Relaxed crystal structures

Be3Al2C3 (P3m1), relaxed in r2SCAN:
{"group": "P3m1", "cell": {"a": 3.219, "c": 7.886}, "sites": [["C", "1a", 0, 0, 0], ["Al", "1b", "1/3", "2/3", 0.1238], ["C", "1b", "1/3", "2/3", 0.3679], ["Al", "1c", "2/3", "1/3", 0.4144], ["Be", "1b", "1/3", "2/3", 0.604], ["C", "1c", "2/3", "1/3", 0.6865], ["Be", "1a", 0, 0, 0.764], ["Be", "1c", "2/3", "1/3", 0.9174]]}

Al3SbTe3 (R3m), relaxed in r2SCAN:
{"group": "R3m", "cell": {"a": 8.508, "c": 10.395}, "sites": [["Al", "9b", 0.1595, 0.8405, 0.3333], ["Sb", "3a", 0, 0, 0.22], ["Te", "9b", 0.8414, 0.1586, 0.9242]]}

CaAlC2 (R-3m), relaxed in r2SCAN:
{"group": "R-3m", "cell": {"a": 3.545, "c": 31.016}, "sites": [["Ca", "6c", 0, 0, 0.4001], ["Al", "6c", 0, 0, 0.1399], ["C", "6c", 0, 0, 0.2086], ["C", "6c", 0, 0, 0.02]]}

SrAlC2 (R-3m), relaxed in r2SCAN:
{"group": "R-3m", "cell": {"a": 3.658, "c": 32.746}, "sites": [["Sr", "6c", 0, 0, 0.4008], ["Al", "6c", 0, 0, 0.1419], ["C", "6c", 0, 0, 0.206], ["C", "6c", 0, 0, 0.0189]]}

SrAlC2 (C2/m), relaxed in r2SCAN:
{"group": "C2/m", "cell": {"a": 6.348, "b": 3.657, "c": 10.822, "beta": 97.28}, "sites": [["Sr", "4i", 0.433, 0, 0.1974], ["Al", "4i", 0.8499, 0, 0.5755], ["C", "4i", 0.8072, 0, 0.3799], ["C", "4i", 0.0637, 0, 0.0487]]}

Al5B3C6 (Cm), relaxed in r2SCAN:
{"group": "Cm", "cell": {"a": 6.054, "b": 10.482, "c": 5.584, "beta": 109.07}, "sites": [["Al", "4b", 0.2114, 0.3338, 0.634], ["Al", "2a", 0.7932, 0, 0.3017], ["Al", "4b", 0.7703, 0.3443, 0.3174], ["B", "2a", -0.0099, 0, -0.0724], ["B", "4b", -0.01, 0.3306, -0.04], ["C", "2a", 0.0819, 0, 0.2012], ["C", "4b", 0.0866, 0.332, 0.2356], ["C", "2a", 0.8611, 0, 0.6693], ["C", "4b", 0.9104, 0.3184, 0.6936]]}

Al3SiBC4 (R3m), relaxed in r2SCAN:
{"group": "R3m", "cell": {"a": 3.327, "c": 31.201}, "sites": [["Al", "3a", 0, 0, 0.7337], ["Al", "3a", 0, 0, 0.8782], ["Al", "3a", 0, 0, 0.2757], ["Si", "3a", 0, 0, 0.1485], ["B", "3a", 0, 0, 0.0033], ["C", "3a", 0, 0, 0.0487], ["C", "3a", 0, 0, 0.8005], ["C", "3a", 0, 0, 0.21], ["C", "3a", 0, 0, 0.9569]]}
